Relaxed structures from a DFT study of the etch step (*NH)2(*O)Si(OH) + HF(g) + NH3(g) → (*NH)(*O)SiF(OH) + *NH2 + NH3(g) (HF breaking the Si-N back bond, with NH3 as the proton's relay) on amorphous Si2N2O with 1.7 NH2, 3.4 OH and 3.4 NH per nm²

They can include metastable forms, forms that only their symmetry keeps from distorting, and reference structures, such as a clean host or a free molecule. Many lattices were held, and may come from another functional. Learned potentials proposed many of the starting structures, and made any amorphous part.

A slab (1 F, 28 H, 39 N, 18 O and 35 Si atoms), relaxed in r2SCAN+rVV10 with the first 43 atoms held:
121
Lattice="10.922 0 0 0.0679 10.7905 0 0 0 27.5" pbc="T T F"
H 0.708 9.594 6
H 10.115 7.177 6.79
N 0.896 10.101 6.853
H 7.609 5.787 6.981
H 4.85 7.588 7.139
H 3.106 3.447 7.18
H 0.412 4.178 7.151
H 6.426 8.573 7.28
H 3.903 5.499 7.486
H 7.761 3.693 7.649
O 9.733 1.228 7.785
H 4.053 0.94 7.923
N 7.094 8.241 7.956
Si 10.594 10.637 7.956
N 2.712 3.195 8.079
Si 4.576 6.609 8.206
Si 7.427 6.565 8.23
Si 10.137 7.73 8.165
N 9.49 9.339 8.226
N 7.232 0.273 8.261
Si 1.631 9.395 8.302
H 3.095 9.39 8.338
N 7.762 3.069 8.437
Si 1.142 3.917 8.402
H 6.286 0.528 8.525
Si 8.35 1.501 8.583
N 0.922 7.84 8.628
Si 3.59 1.934 8.909
Si 7.85 9.495 8.861
N 6.018 6.035 9.082
N 8.939 6.819 9.06
N 0.775 10.541 9.269
N 3.588 7.161 9.469
O 0.424 2.97 9.571
N 1.164 5.246 9.554
Si 1.85 6.815 9.665
O 4.874 2.335 9.835
O 2.588 1.441 10.069
Si 8.107 3.356 10.133
N 8.503 1.684 10.305
N 9.365 4.446 10.44
Si 9.002 6.091 10.548
Si 0.161 4.258 10.594
Si 1.455 0.444 10.604
N 7.651 9.663 10.613
Si 6.168 5.467 10.734
N 6.685 3.83 10.959
Si 3.834 7.17 11.181
Si 7.756 0.549 11.265
Si 5.533 2.596 11.309
O 10.335 6.608 11.296
N 2.1 7.255 11.344
O 2.448 10.036 11.258
N 7.537 6.305 11.4
O 4.805 5.899 11.499
N 0.417 1.036 11.876
N 6.264 1.136 11.996
O 4.403 8.371 12.113
Si 1.805 8.783 12.05
N 0.134 9.103 12.093
O 4.527 3.429 12.256
N 0.415 4.02 12.32
Si 7.966 9.203 12.313
N 8.792 10.726 12.541
Si 10.436 7.627 12.567
Si 10.459 10.615 12.679
Si 0.83 2.418 12.848
Si 8.037 6.406 13.038
N 8.837 7.914 12.992
N 2.442 2.226 13.276
N 6.633 9.315 13.398
Si 5.919 0.167 13.453
Si 3.637 3.417 13.607
Si 3.995 8.961 13.628
Si 10.804 5.043 13.74
N 0.385 6.719 13.708
N 2.323 8.678 13.69
N 4.309 10.652 13.712
N 9.01 5.171 13.841
O 10.89 2.168 14.244
O 3.092 4.792 14.221
N 6.831 6.42 14.23
Si 3.26 1.124 14.331
O 10.709 10.498 14.321
Si 6.425 8.062 14.649
N 4.428 2.35 14.708
O 6.84 3.597 14.654
Si 1.441 7.639 14.736
O 6.62 0.9 14.765
Si 7.603 5.004 14.915
N 4.767 8.188 14.929
Si 0.363 0.917 15.211
N 0.656 4.552 15.203
Si 6.009 2.334 15.288
H 4.227 7.423 15.341
H 10.934 9.208 15.322
N 2.041 0.676 15.463
H 0.276 3.731 15.653
Si 2.319 4.986 15.797
N 2.396 6.72 15.795
O 0.517 8.517 15.802
O 7.375 8.377 15.965
H 2.312 10.716 16.115
H 7.439 9.318 16.162
H 10.783 5.697 16.37
H 9.598 1.083 16.635
O 3.61 4.222 16.559
N 7.771 5.196 16.625
O 10.559 1.031 16.661
H 2.328 7.089 16.737
H 10.443 7.309 16.724
N 6.236 2.389 16.996
H 7.208 5.968 16.972
H 7.534 4.348 17.138
H 9.291 6.033 17.051
N 10.291 6.34 17.052
H 5.531 2.973 17.435
F 1.577 4.936 17.423
H 6.23 1.489 17.461
H 3.353 4.127 17.481
H 10.752 6.18 17.942

A slab (1 F, 28 H, 39 N, 18 O and 35 Si atoms), relaxed in r2SCAN+rVV10 with the first 43 atoms held:
121
Lattice="10.922 0 0 0.0679 10.7905 0 0 0 27.5" pbc="T T F"
H 0.708 9.594 6
H 10.115 7.177 6.79
N 0.896 10.101 6.853
H 7.609 5.787 6.981
H 4.85 7.588 7.139
H 3.106 3.447 7.18
H 0.412 4.178 7.151
H 6.426 8.573 7.28
H 3.903 5.499 7.486
H 7.761 3.693 7.649
O 9.733 1.228 7.785
H 4.053 0.94 7.923
N 7.094 8.241 7.956
Si 10.594 10.637 7.956
N 2.712 3.195 8.079
Si 4.576 6.609 8.206
Si 7.427 6.565 8.23
Si 10.137 7.73 8.165
N 9.49 9.339 8.226
N 7.232 0.273 8.261
Si 1.631 9.395 8.302
H 3.095 9.39 8.338
N 7.762 3.069 8.437
Si 1.142 3.917 8.402
H 6.286 0.528 8.525
Si 8.35 1.501 8.583
N 0.922 7.84 8.628
Si 3.59 1.934 8.909
Si 7.85 9.495 8.861
N 6.018 6.035 9.082
N 8.939 6.819 9.06
N 0.775 10.541 9.269
N 3.588 7.161 9.469
O 0.424 2.97 9.571
N 1.164 5.246 9.554
Si 1.85 6.815 9.665
O 4.874 2.335 9.835
O 2.588 1.441 10.069
Si 8.107 3.356 10.133
N 8.503 1.684 10.305
N 9.365 4.446 10.44
Si 9.002 6.091 10.548
Si 0.161 4.258 10.594
Si 1.466 0.428 10.613
N 7.654 9.667 10.61
Si 6.159 5.463 10.72
N 6.689 3.831 10.952
Si 3.834 7.165 11.188
Si 7.773 0.543 11.262
Si 5.569 2.571 11.287
O 10.332 6.612 11.296
O 2.447 10.008 11.272
N 7.509 6.329 11.357
N 2.102 7.237 11.35
O 4.79 5.875 11.49
N 0.462 1.025 11.91
N 6.277 1.122 11.979
Si 1.803 8.754 12.077
N 0.138 9.09 12.117
O 4.404 8.35 12.152
O 4.582 3.367 12.271
N 0.394 4.012 12.335
Si 7.962 9.215 12.311
N 8.809 10.728 12.536
Si 10.413 7.619 12.582
Si 10.475 10.606 12.702
Si 0.845 2.425 12.874
Si 7.961 6.43 13
N 8.809 7.916 12.969
Si 5.91 0.18 13.442
N 2.457 2.297 13.359
N 6.624 9.338 13.396
Si 3.733 3.385 13.622
Si 10.66 5.039 13.717
N 8.903 5.16 13.696
N 0.335 6.692 13.727
N 2.328 8.61 13.723
Si 3.985 8.985 13.652
N 4.286 10.697 13.699
O 3.436 4.877 14.178
N 6.815 6.47 14.246
O 10.911 2.135 14.258
O 10.698 10.468 14.343
Si 3.254 1.147 14.402
O 6.611 0.939 14.734
Si 6.443 8.108 14.682
N 4.42 2.39 14.844
O 6.828 3.662 14.807
Si 1.407 7.58 14.771
Si 7.64 5.068 14.943
N 4.793 8.308 14.984
Si 0.353 0.882 15.234
N 0.33 4.508 15.218
Si 6.046 2.344 15.362
H 10.855 9.085 15.397
N 2.031 0.629 15.482
H 0.08 3.619 15.609
H 4.273 7.687 15.591
Si 3.275 5.266 15.745
O 0.512 8.446 15.849
H 0.329 5.219 15.935
N 2.343 6.667 15.881
O 7.413 8.435 15.975
H 7.536 9.376 16.136
H 2.292 10.613 16.068
O 4.803 5.463 16.327
N 8.127 5.292 16.554
O 10.542 1.02 16.676
H 9.588 1.145 16.655
F 2.676 4.13 16.685
H 1.835 6.676 16.779
H 8.121 6.238 16.913
N 6.346 2.256 17.05
H 7.877 4.602 17.246
H 4.866 5.729 17.248
H 6.122 1.372 17.489
H 5.912 2.993 17.593
H 10.857 7.401 17.64
H 10.365 5.859 17.858
N 0.202 6.508 18.052
H 0.248 6.623 19.058

A slab (1 F, 28 H, 39 N, 18 O and 35 Si atoms), relaxed in r2SCAN+rVV10 with the first 43 atoms held:
121
Lattice="10.922 0 0 0.0679 10.7905 0 0 0 27.5" pbc="T T F"
H 0.708 9.594 6
H 10.115 7.177 6.79
N 0.896 10.101 6.853
H 7.609 5.787 6.981
H 4.85 7.588 7.139
H 3.106 3.447 7.18
H 0.412 4.178 7.151
H 6.426 8.573 7.28
H 3.903 5.499 7.486
H 7.761 3.693 7.649
O 9.733 1.228 7.785
H 4.053 0.94 7.923
N 7.094 8.241 7.956
Si 10.594 10.637 7.956
N 2.712 3.195 8.079
Si 4.576 6.609 8.206
Si 7.427 6.565 8.23
Si 10.137 7.73 8.165
N 9.49 9.339 8.226
N 7.232 0.273 8.261
Si 1.631 9.395 8.302
H 3.095 9.39 8.338
N 7.762 3.069 8.437
Si 1.142 3.917 8.402
H 6.286 0.528 8.525
Si 8.35 1.501 8.583
N 0.922 7.84 8.628
Si 3.59 1.934 8.909
Si 7.85 9.495 8.861
N 6.018 6.035 9.082
N 8.939 6.819 9.06
N 0.775 10.541 9.269
N 3.588 7.161 9.469
O 0.424 2.97 9.571
N 1.164 5.246 9.554
Si 1.85 6.815 9.665
O 4.874 2.335 9.835
O 2.588 1.441 10.069
Si 8.107 3.356 10.133
N 8.503 1.684 10.305
N 9.365 4.446 10.44
Si 9.002 6.091 10.548
Si 0.161 4.258 10.594
Si 1.456 0.443 10.607
N 7.652 9.654 10.616
Si 6.161 5.465 10.728
N 6.686 3.827 10.954
Si 3.834 7.182 11.187
Si 7.764 0.534 11.253
Si 5.568 2.562 11.29
O 10.336 6.61 11.289
N 2.102 7.258 11.347
O 2.447 10.035 11.265
N 7.523 6.308 11.383
O 4.796 5.895 11.499
N 0.436 1.045 11.888
N 6.262 1.1 11.959
O 4.39 8.387 12.134
Si 1.796 8.783 12.058
N 0.126 9.111 12.071
O 4.606 3.363 12.305
N 0.424 4.024 12.322
Si 7.953 9.213 12.337
Si 10.414 7.643 12.549
N 8.796 10.731 12.538
Si 10.464 10.619 12.681
Si 0.839 2.423 12.869
Si 7.992 6.406 13.026
N 8.817 7.91 12.978
N 2.456 2.245 13.34
N 6.636 9.34 13.45
Si 5.925 0.194 13.462
Si 3.695 3.38 13.614
Si 3.975 8.998 13.647
Si 10.748 5.075 13.706
N 0.361 6.745 13.697
N 2.3 8.692 13.708
N 8.985 5.154 13.756
N 4.308 10.701 13.759
O 3.192 4.84 14.098
O 10.901 2.159 14.262
N 6.849 6.44 14.267
O 10.726 10.48 14.309
Si 3.25 1.146 14.432
O 6.608 1.052 14.675
Si 6.415 8.076 14.713
Si 1.364 7.69 14.761
N 4.372 2.439 14.904
N 4.745 8.213 14.937
O 6.748 3.783 14.99
Si 7.733 5.08 15.008
Si 0.328 0.891 15.234
N 0.621 4.577 15.154
Si 6.027 2.377 15.435
Si 2.255 5.034 15.448
H 4.187 7.478 15.37
N 2.012 0.691 15.526
H 0.347 3.686 15.543
H 10.79 9.124 15.503
N 2.341 6.703 15.78
O 0.486 8.484 15.888
O 7.201 8.381 16.122
H 2.281 10.779 16.231
H 7.852 7.702 16.361
H 3.39 3.439 16.482
N 8.378 5.418 16.534
H 9.383 5.527 16.601
H 9.544 0.981 16.673
O 10.508 0.988 16.665
O 2.889 4.24 16.723
H 2.103 6.919 16.745
N 6.315 2.164 17.079
H 7.977 5.023 17.383
H 4.402 5.848 17.361
H 5.569 7.035 17.399
H 6.171 1.272 17.525
H 6.39 2.931 17.739
N 5.115 6.296 17.935
H 6.019 5.309 18.387
F 6.685 4.555 18.678
H 4.643 6.734 18.72

A slab (1 F, 28 H, 39 N, 18 O and 35 Si atoms), relaxed in r2SCAN+rVV10 with the first 43 atoms held:
121
Lattice="10.922 0 0 0.0679 10.7905 0 0 0 27.5" pbc="T T F"
H 0.708 9.594 6
H 10.115 7.177 6.79
N 0.896 10.101 6.853
H 7.609 5.787 6.981
H 4.85 7.588 7.139
H 3.106 3.447 7.18
H 0.412 4.178 7.151
H 6.426 8.573 7.28
H 3.903 5.499 7.486
H 7.761 3.693 7.649
O 9.733 1.228 7.785
H 4.053 0.94 7.923
N 7.094 8.241 7.956
Si 10.594 10.637 7.956
N 2.712 3.195 8.079
Si 4.576 6.609 8.206
Si 7.427 6.565 8.23
Si 10.137 7.73 8.165
N 9.49 9.339 8.226
N 7.232 0.273 8.261
Si 1.631 9.395 8.302
H 3.095 9.39 8.338
N 7.762 3.069 8.437
Si 1.142 3.917 8.402
H 6.286 0.528 8.525
Si 8.35 1.501 8.583
N 0.922 7.84 8.628
Si 3.59 1.934 8.909
Si 7.85 9.495 8.861
N 6.018 6.035 9.082
N 8.939 6.819 9.06
N 0.775 10.541 9.269
N 3.588 7.161 9.469
O 0.424 2.97 9.571
N 1.164 5.246 9.554
Si 1.85 6.815 9.665
O 4.874 2.335 9.835
O 2.588 1.441 10.069
Si 8.107 3.356 10.133
N 8.503 1.684 10.305
N 9.365 4.446 10.44
Si 9.002 6.091 10.548
Si 0.161 4.258 10.594
Si 1.457 0.442 10.607
N 7.649 9.659 10.615
Si 6.161 5.465 10.728
N 6.686 3.829 10.956
Si 3.834 7.181 11.186
Si 7.759 0.541 11.258
Si 5.556 2.573 11.298
O 10.336 6.611 11.287
N 2.102 7.257 11.346
O 2.449 10.034 11.267
N 7.524 6.311 11.379
O 4.799 5.9 11.5
N 0.437 1.045 11.889
N 6.26 1.112 11.976
O 4.39 8.382 12.135
Si 1.798 8.782 12.059
N 0.128 9.111 12.074
O 4.579 3.389 12.29
N 0.425 4.022 12.323
Si 7.958 9.212 12.327
Si 10.419 7.642 12.549
N 8.796 10.731 12.536
Si 10.464 10.62 12.681
Si 0.847 2.421 12.871
Si 8.002 6.408 13.017
N 8.821 7.912 12.978
N 2.46 2.243 13.342
N 6.638 9.328 13.435
Si 5.929 0.185 13.469
Si 3.7 3.38 13.628
Si 3.974 8.987 13.648
Si 10.75 5.073 13.707
N 0.363 6.741 13.695
N 2.303 8.68 13.709
N 8.988 5.16 13.752
N 4.315 10.679 13.769
O 3.198 4.822 14.166
N 6.845 6.43 14.249
O 10.906 2.154 14.263
O 10.72 10.479 14.31
Si 3.262 1.142 14.428
O 6.637 0.994 14.706
Si 6.419 8.063 14.679
N 4.414 2.401 14.848
Si 1.366 7.678 14.762
O 6.782 3.719 14.853
N 4.748 8.186 14.937
Si 7.704 5.046 14.964
Si 0.343 0.886 15.231
N 0.593 4.575 15.167
H 4.226 7.376 15.271
Si 6.041 2.359 15.388
N 2.022 0.666 15.511
H 0.333 3.667 15.523
Si 2.229 5.01 15.501
H 10.808 9.138 15.472
N 2.329 6.697 15.797
O 0.478 8.484 15.876
O 7.226 8.383 16.089
H 2.288 10.743 16.204
H 7.912 7.725 16.283
N 8.298 5.349 16.534
H 9.549 0.983 16.64
H 9.307 5.345 16.632
O 10.512 0.98 16.662
H 2.024 6.888 16.749
O 2.685 4.164 16.797
H 3.63 4.259 17.034
N 6.365 2.208 17.051
F 5.252 4.869 17.329
H 7.858 4.853 17.298
H 5.943 7.732 17.438
H 6.259 1.294 17.468
H 4.312 7.636 17.473
H 5.209 5.956 17.589
H 5.999 2.935 17.653
N 5.156 7.232 17.871
H 5.16 7.399 18.87

A slab (1 F, 28 H, 39 N, 18 O and 35 Si atoms), relaxed in r2SCAN+rVV10 with the first 43 atoms held:
121
Lattice="10.922 0 0 0.0679 10.7905 0 0 0 27.5" pbc="T T F"
H 0.708 9.594 6
H 10.115 7.177 6.79
N 0.896 10.101 6.853
H 7.609 5.787 6.981
H 4.85 7.588 7.139
H 3.106 3.447 7.18
H 0.412 4.178 7.151
H 6.426 8.573 7.28
H 3.903 5.499 7.486
H 7.761 3.693 7.649
O 9.733 1.228 7.785
H 4.053 0.94 7.923
N 7.094 8.241 7.956
Si 10.594 10.637 7.956
N 2.712 3.195 8.079
Si 4.576 6.609 8.206
Si 7.427 6.565 8.23
Si 10.137 7.73 8.165
N 9.49 9.339 8.226
N 7.232 0.273 8.261
Si 1.631 9.395 8.302
H 3.095 9.39 8.338
N 7.762 3.069 8.437
Si 1.142 3.917 8.402
H 6.286 0.528 8.525
Si 8.35 1.501 8.583
N 0.922 7.84 8.628
Si 3.59 1.934 8.909
Si 7.85 9.495 8.861
N 6.018 6.035 9.082
N 8.939 6.819 9.06
N 0.775 10.541 9.269
N 3.588 7.161 9.469
O 0.424 2.97 9.571
N 1.164 5.246 9.554
Si 1.85 6.815 9.665
O 4.874 2.335 9.835
O 2.588 1.441 10.069
Si 8.107 3.356 10.133
N 8.503 1.684 10.305
N 9.365 4.446 10.44
Si 9.002 6.091 10.548
Si 0.161 4.258 10.594
Si 1.455 0.443 10.607
N 7.65 9.663 10.613
Si 6.164 5.467 10.731
N 6.688 3.829 10.956
Si 3.832 7.176 11.186
Si 7.763 0.544 11.264
Si 5.558 2.576 11.293
O 10.336 6.61 11.289
N 2.1 7.257 11.346
O 2.448 10.036 11.264
N 7.528 6.307 11.392
O 4.8 5.898 11.499
N 0.426 1.042 11.884
N 6.269 1.125 11.992
O 4.389 8.373 12.136
Si 1.801 8.784 12.059
N 0.13 9.11 12.078
O 4.558 3.393 12.253
N 0.416 4.024 12.323
Si 7.96 9.209 12.319
N 8.795 10.728 12.542
Si 10.425 7.638 12.554
Si 10.463 10.617 12.681
Si 0.83 2.423 12.863
Si 8.013 6.41 13.034
N 8.826 7.914 12.977
N 2.445 2.229 13.316
N 6.631 9.326 13.411
Si 5.921 0.175 13.463
Si 3.683 3.367 13.59
Si 10.752 5.07 13.729
N 0.367 6.74 13.702
N 2.303 8.689 13.708
Si 3.978 8.975 13.65
N 4.308 10.672 13.741
N 8.986 5.162 13.788
O 3.209 4.803 14.144
O 10.895 2.157 14.258
N 6.848 6.439 14.265
O 10.714 10.482 14.317
Si 3.252 1.129 14.394
Si 6.427 8.078 14.676
O 6.619 0.939 14.757
N 4.413 2.382 14.79
O 6.819 3.652 14.761
Si 1.387 7.671 14.761
N 4.764 8.204 14.943
Si 7.658 5.034 14.96
Si 0.349 0.895 15.225
N 0.637 4.571 15.159
Si 6.018 2.349 15.345
H 4.228 7.453 15.38
H 10.828 9.152 15.429
N 2.025 0.667 15.497
Si 2.277 5.014 15.495
H 0.357 3.692 15.568
N 2.361 6.698 15.762
O 0.484 8.499 15.863
O 7.37 8.409 15.988
H 7.412 9.344 16.21
H 2.302 10.76 16.204
H 9.575 1.117 16.642
N 8.028 5.215 16.614
O 10.53 0.999 16.664
O 2.852 4.187 16.759
H 2.308 6.923 16.753
N 6.252 2.331 17.046
H 7.834 6.133 16.997
H 7.702 4.477 17.228
H 10.737 7.322 17.23
H 10.016 5.846 17.366
H 6.202 1.422 17.488
H 5.63 2.953 17.551
H 2.516 4.596 17.596
N 10.574 6.537 17.873
H 0.771 6.069 18.269
F 1.806 5.704 18.586
H 10.023 6.872 18.656

A slab (1 F, 25 H, 38 N, 18 O and 35 Si atoms), relaxed in r2SCAN+rVV10 with the first 43 atoms held:
117
Lattice="10.922 0 0 0.0679 10.7905 0 0 0 27.5" pbc="T T F"
H 0.708 9.594 6
H 10.115 7.177 6.79
N 0.896 10.101 6.853
H 7.609 5.787 6.981
H 4.85 7.588 7.139
H 3.106 3.447 7.18
H 0.412 4.178 7.151
H 6.426 8.573 7.28
H 3.903 5.499 7.486
H 7.761 3.693 7.649
O 9.733 1.228 7.785
H 4.053 0.94 7.923
N 7.094 8.241 7.956
Si 10.594 10.637 7.956
N 2.712 3.195 8.079
Si 4.576 6.609 8.206
Si 7.427 6.565 8.23
Si 10.137 7.73 8.165
N 9.49 9.339 8.226
N 7.232 0.273 8.261
Si 1.631 9.395 8.302
H 3.095 9.39 8.338
N 7.762 3.069 8.437
Si 1.142 3.917 8.402
H 6.286 0.528 8.525
Si 8.35 1.501 8.583
N 0.922 7.84 8.628
Si 3.59 1.934 8.909
Si 7.85 9.495 8.861
N 6.018 6.035 9.082
N 8.939 6.819 9.06
N 0.775 10.541 9.269
N 3.588 7.161 9.469
O 0.424 2.97 9.571
N 1.164 5.246 9.554
Si 1.85 6.815 9.665
O 4.874 2.335 9.835
O 2.588 1.441 10.069
Si 8.107 3.356 10.133
N 8.503 1.684 10.305
N 9.365 4.446 10.44
Si 9.002 6.091 10.548
Si 0.161 4.258 10.594
Si 1.463 0.432 10.612
N 7.655 9.664 10.613
Si 6.156 5.461 10.717
N 6.689 3.83 10.953
Si 3.836 7.171 11.189
Si 7.773 0.543 11.261
Si 5.569 2.567 11.285
O 10.329 6.608 11.303
O 2.443 10.014 11.274
N 7.504 6.329 11.354
N 2.105 7.242 11.351
O 4.792 5.881 11.493
N 0.446 1.026 11.9
N 6.276 1.119 11.972
Si 1.802 8.759 12.077
N 0.134 9.085 12.11
O 4.41 8.355 12.153
O 4.57 3.372 12.251
N 0.4 4.011 12.339
Si 7.963 9.22 12.32
N 8.81 10.73 12.536
Si 10.407 7.62 12.585
Si 10.474 10.602 12.7
Si 0.833 2.414 12.874
Si 7.943 6.427 12.995
N 8.8 7.91 12.978
N 2.448 2.271 13.335
N 6.638 9.35 13.417
Si 5.919 0.197 13.455
Si 3.702 3.381 13.587
Si 10.676 5.045 13.715
N 8.922 5.161 13.661
N 0.342 6.701 13.731
N 2.332 8.627 13.722
Si 3.996 8.994 13.654
N 4.295 10.706 13.712
O 3.322 4.873 14.107
O 10.917 2.137 14.273
N 6.81 6.451 14.264
O 10.726 10.455 14.329
Si 3.255 1.156 14.407
O 6.612 1 14.709
Si 6.486 8.139 14.715
N 4.4 2.424 14.83
O 6.776 3.722 14.792
Si 1.404 7.604 14.768
Si 7.72 5.039 14.924
N 4.821 8.308 14.974
Si 0.351 0.866 15.24
N 0.181 4.555 15.287
Si 6.027 2.38 15.362
N 2.035 0.663 15.5
H 5.43 5.854 15.46
H 10.838 9.046 15.525
H 0.263 3.606 15.599
Si 3.352 5.292 15.681
H 4.302 7.798 15.672
H 0.746 5.193 15.826
N 2.365 6.659 15.837
O 0.552 8.422 15.903
O 7.412 8.464 16.017
O 4.878 5.504 16.188
H 2.318 10.731 16.179
H 7.877 7.691 16.372
N 8.303 5.336 16.494
H 9.311 5.212 16.554
H 9.584 0.887 16.688
O 10.545 0.96 16.68
F 2.779 4.185 16.666
H 2.187 6.95 16.793
N 6.317 2.287 17.038
H 7.848 4.856 17.26
H 6.258 1.372 17.463
H 5.856 2.968 17.626

A slab (1 F, 25 H, 38 N, 18 O and 35 Si atoms), relaxed in r2SCAN+rVV10 with the first 43 atoms held:
117
Lattice="10.922 0 0 0.0679 10.7905 0 0 0 27.5" pbc="T T F"
H 0.708 9.594 6
H 10.115 7.177 6.79
N 0.896 10.101 6.853
H 7.609 5.787 6.981
H 4.85 7.588 7.139
H 3.106 3.447 7.18
H 0.412 4.178 7.151
H 6.426 8.573 7.28
H 3.903 5.499 7.486
H 7.761 3.693 7.649
O 9.733 1.228 7.785
H 4.053 0.94 7.923
N 7.094 8.241 7.956
Si 10.594 10.637 7.956
N 2.712 3.195 8.079
Si 4.576 6.609 8.206
Si 7.427 6.565 8.23
Si 10.137 7.73 8.165
N 9.49 9.339 8.226
N 7.232 0.273 8.261
Si 1.631 9.395 8.302
H 3.095 9.39 8.338
N 7.762 3.069 8.437
Si 1.142 3.917 8.402
H 6.286 0.528 8.525
Si 8.35 1.501 8.583
N 0.922 7.84 8.628
Si 3.59 1.934 8.909
Si 7.85 9.495 8.861
N 6.018 6.035 9.082
N 8.939 6.819 9.06
N 0.775 10.541 9.269
N 3.588 7.161 9.469
O 0.424 2.97 9.571
N 1.164 5.246 9.554
Si 1.85 6.815 9.665
O 4.874 2.335 9.835
O 2.588 1.441 10.069
Si 8.107 3.356 10.133
N 8.503 1.684 10.305
N 9.365 4.446 10.44
Si 9.002 6.091 10.548
Si 0.161 4.258 10.594
Si 1.462 0.433 10.613
N 7.654 9.662 10.612
Si 6.156 5.46 10.717
N 6.69 3.83 10.952
Si 3.837 7.17 11.188
Si 7.772 0.541 11.259
Si 5.571 2.566 11.284
O 10.33 6.608 11.303
O 2.443 10.015 11.274
N 7.504 6.33 11.352
N 2.105 7.242 11.351
O 4.791 5.879 11.492
N 0.447 1.026 11.906
N 6.276 1.117 11.967
O 4.412 8.355 12.148
Si 1.802 8.76 12.076
N 0.135 9.087 12.113
O 4.572 3.371 12.252
N 0.398 4.01 12.342
Si 7.962 9.219 12.319
N 8.809 10.729 12.533
Si 10.406 7.622 12.584
Si 10.471 10.602 12.704
Si 0.835 2.414 12.879
Si 7.942 6.429 12.993
N 8.8 7.91 12.977
N 2.451 2.274 13.334
N 6.639 9.348 13.419
Si 5.927 0.197 13.454
Si 3.705 3.383 13.587
Si 4.001 8.994 13.648
Si 10.671 5.049 13.714
N 8.921 5.162 13.654
N 0.34 6.705 13.734
N 2.335 8.629 13.721
N 4.302 10.706 13.702
O 3.319 4.875 14.106
O 10.932 2.132 14.287
N 6.807 6.448 14.259
O 10.712 10.453 14.336
Si 3.264 1.153 14.395
O 6.615 1.005 14.702
O 6.76 3.713 14.732
Si 6.486 8.135 14.716
N 4.394 2.427 14.835
Si 1.405 7.607 14.767
Si 7.707 5.021 14.905
N 4.82 8.306 14.97
Si 0.359 0.85 15.238
N 0.17 4.558 15.287
Si 6.025 2.382 15.353
N 2.05 0.624 15.479
H 5.434 5.852 15.471
H 0.237 3.603 15.584
H 10.816 9.029 15.552
Si 3.351 5.293 15.678
H 4.298 7.797 15.667
H 0.751 5.183 15.825
N 2.364 6.659 15.836
O 0.568 8.433 15.911
O 7.402 8.448 16.025
H 2.32 10.585 16.029
O 4.875 5.499 16.192
H 7.845 7.668 16.391
N 8.261 5.272 16.492
H 9.272 5.18 16.561
O 10.498 0.936 16.654
F 2.772 4.188 16.667
H 2.182 6.946 16.793
N 6.291 2.324 17.029
H 7.814 4.714 17.211
H 0.109 1.086 17.437
H 6.589 1.45 17.437
H 5.671 2.83 17.644

A slab (1 F, 25 H, 38 N, 18 O and 35 Si atoms), relaxed in r2SCAN+rVV10 with the first 43 atoms held:
117
Lattice="10.922 0 0 0.0679 10.7905 0 0 0 27.5" pbc="T T F"
H 0.708 9.594 6
H 10.115 7.177 6.79
N 0.896 10.101 6.853
H 7.609 5.787 6.981
H 4.85 7.588 7.139
H 3.106 3.447 7.18
H 0.412 4.178 7.151
H 6.426 8.573 7.28
H 3.903 5.499 7.486
H 7.761 3.693 7.649
O 9.733 1.228 7.785
H 4.053 0.94 7.923
N 7.094 8.241 7.956
Si 10.594 10.637 7.956
N 2.712 3.195 8.079
Si 4.576 6.609 8.206
Si 7.427 6.565 8.23
Si 10.137 7.73 8.165
N 9.49 9.339 8.226
N 7.232 0.273 8.261
Si 1.631 9.395 8.302
H 3.095 9.39 8.338
N 7.762 3.069 8.437
Si 1.142 3.917 8.402
H 6.286 0.528 8.525
Si 8.35 1.501 8.583
N 0.922 7.84 8.628
Si 3.59 1.934 8.909
Si 7.85 9.495 8.861
N 6.018 6.035 9.082
N 8.939 6.819 9.06
N 0.775 10.541 9.269
N 3.588 7.161 9.469
O 0.424 2.97 9.571
N 1.164 5.246 9.554
Si 1.85 6.815 9.665
O 4.874 2.335 9.835
O 2.588 1.441 10.069
Si 8.107 3.356 10.133
N 8.503 1.684 10.305
N 9.365 4.446 10.44
Si 9.002 6.091 10.548
Si 0.161 4.258 10.594
Si 1.462 0.43 10.614
N 7.654 9.667 10.614
Si 6.155 5.459 10.714
N 6.69 3.83 10.952
Si 3.837 7.162 11.188
Si 7.774 0.543 11.261
Si 5.573 2.565 11.285
N 7.502 6.338 11.333
O 10.33 6.602 11.311
O 2.443 10.012 11.278
N 2.104 7.236 11.352
O 4.785 5.867 11.485
N 0.446 1.02 11.91
N 6.28 1.121 11.977
O 4.414 8.346 12.147
Si 1.804 8.753 12.078
N 0.139 9.081 12.117
O 4.578 3.362 12.263
Si 7.957 9.224 12.325
N 0.38 4.008 12.351
N 8.809 10.733 12.538
Si 10.409 7.618 12.591
Si 10.471 10.594 12.708
Si 0.823 2.413 12.879
Si 7.932 6.446 12.97
N 8.803 7.917 12.968
N 2.442 2.28 13.33
N 6.634 9.35 13.424
Si 5.923 0.191 13.458
Si 3.7 3.381 13.589
Si 4.004 8.982 13.65
Si 10.628 5.046 13.722
N 8.886 5.175 13.653
N 0.334 6.694 13.749
N 2.34 8.607 13.721
N 4.296 10.697 13.691
O 3.37 4.868 14.147
N 6.763 6.46 14.189
O 10.932 2.123 14.294
O 10.705 10.438 14.343
Si 3.248 1.137 14.374
O 6.588 1.008 14.724
O 6.793 3.696 14.742
Si 6.459 8.109 14.71
N 4.371 2.408 14.838
Si 1.431 7.571 14.771
Si 7.631 5.085 14.884
N 4.803 8.319 14.994
Si 0.356 0.837 15.237
Si 5.996 2.402 15.325
N 0.079 4.554 15.312
N 2.047 0.595 15.464
H 0.227 3.597 15.569
H 4.295 7.674 15.582
H 10.848 8.985 15.578
Si 3.307 5.195 15.742
H 0.672 5.177 15.838
N 2.41 6.626 15.847
O 0.62 8.408 15.93
H 2.307 10.511 15.946
O 7.402 8.396 16.005
H 7.881 7.607 16.309
F 2.551 4.03 16.54
O 4.744 5.323 16.486
N 8.211 5.42 16.454
H 9.188 5.162 16.577
O 10.51 0.944 16.663
H 5.111 4.487 16.842
H 2.259 6.964 16.793
N 6.061 2.597 17.037
H 7.652 5.177 17.261
H 0.149 1.043 17.435
H 6.986 2.579 17.451
H 5.463 1.976 17.57
